Relaxed crystal structures

K2TcBr6 (P4/mnc), relaxed in r2SCAN+rVV10:
{"group": "P4/mnc", "cell": {"a": 7.124, "c": 10.683}, "sites": [["K", "4d", 0, 0.5, 0.25], ["Tc", "2a", 0, 0, 0], ["Br", "4e", 0, 0, 0.2366], ["Br", "8h", 0.2898, 0.2014, 0]]}

K2ReBr6 (P21/c), relaxed in r2SCAN+rVV10:
{"group": "P2_1/n", "cell": {"a": 7.213, "b": 7.294, "c": 10.404, "beta": 90.43}, "sites": [["K", "4e", -0.0157, 0.5478, 0.251], ["Re", "2a", 0, 0, 0], ["Br", "4e", 0.0524, 0.003, 0.2397], ["Br", "4e", 0.2795, 0.2035, -0.0279], ["Br", "4e", -0.2024, 0.2799, 0.0215]]}

Rb2TcI6 (I4/m), relaxed in r2SCAN+rVV10:
{"group": "I4/m", "cell": {"a": 7.785, "c": 11.723}, "sites": [["Rb", "4d", 0, 0.5, 0.25], ["Tc", "2a", 0, 0, 0], ["I", "4e", 0, 0, 0.235], ["I", "8h", 0.284, 0.2076, 0]]}

K2MnBr6 (I4/m), relaxed in r2SCAN+rVV10:
{"group": "I4/m", "cell": {"a": 7.053, "c": 10.482}, "sites": [["K", "4d", 0, 0.5, 0.25], ["Mn", "2a", 0, 0, 0], ["Br", "4e", 0, 0, 0.2345], ["Br", "8h", 0.2776, 0.2081, 0]]}

K2MnBr6 (P4/mnc), relaxed in r2SCAN+rVV10:
{"group": "P4/mnc", "cell": {"a": 7.051, "c": 10.491}, "sites": [["K", "4d", 0, 0.5, 0.25], ["Mn", "2a", 0, 0, 0], ["Br", "4e", 0, 0, 0.2343], ["Br", "8h", 0.2776, 0.2083, 0]]}

K2ReBr6 (I4/m), relaxed in r2SCAN+rVV10:
{"group": "I4/m", "cell": {"a": 7.142, "c": 10.677}, "sites": [["K", "4d", 0, 0.5, 0.25], ["Re", "2a", 0, 0, 0], ["Br", "4e", 0, 0, 0.2365], ["Br", "8h", 0.2892, 0.2009, 0]]}

K2TcI6 (I4/m), relaxed in r2SCAN+rVV10:
{"group": "I4/m", "cell": {"a": 7.632, "c": 11.766}, "sites": [["K", "4d", 0, 0.5, 0.25], ["Tc", "2a", 0, 0, 0], ["I", "4e", 0, 0, 0.2342], ["I", "8h", 0.3019, 0.1937, 0]]}

K2MnBr6 (Fm-3m), relaxed in r2SCAN+rVV10:
{"group": "Fm-3m", "cell": {"a": 10.147}, "sites": [["K", "8c", 0.25, 0.25, 0.25], ["Mn", "4a", 0, 0, 0], ["Br", "24e", 0.2409, 0, 0]]}

Rb2MnI6 (I4/m), relaxed in r2SCAN+rVV10:
{"group": "I4/m", "cell": {"a": 7.797, "c": 11.396}, "sites": [["Rb", "4d", 0, 0.5, 0.25], ["Mn", "2a", 0, 0, 0], ["I", "4e", 0, 0, 0.2385], ["I", "8h", 0.2653, 0.2247, 0]]}
